Relaxed crystal structures

RbMnCl3 (P63/mmc), relaxed in r2SCAN+U:
{"group": "P6_3/mmc", "cell": {"a": 7.126, "c": 6.188}, "sites": [["Mn", "2a", 0, 0, 0], ["Rb", "2d", "1/3", "2/3", 0.75], ["Cl", "6h", 0.1627, 0.3254, 0.25]]}

SrMnCl4 (P2/c), relaxed in r2SCAN+U:
{"group": "P2/c", "cell": {"a": 6.555, "b": 6.952, "c": 6.858, "beta": 99.88}, "sites": [["Sr", "2e", 0, 0.7694, 0.25], ["Mn", "2f", 0.5, 0.3307, 0.25], ["Cl", "4g", 0.2617, 0.4329, 0.4951], ["Cl", "4g", 0.2524, 0.0821, 0.1057]]}

SrMnCl4 (P21/c), relaxed in r2SCAN+U:
{"group": "P2_1/c", "cell": {"a": 7.31, "b": 6.539, "c": 7.345, "beta": 110.98}, "sites": [["Mn", "2a", 0, 0, 0], ["Sr", "2d", 0.5, 0, 0.5], ["Cl", "4e", 0.114, 0.1948, 0.3302], ["Cl", "4e", 0.3402, 0.8618, 0.1035]]}
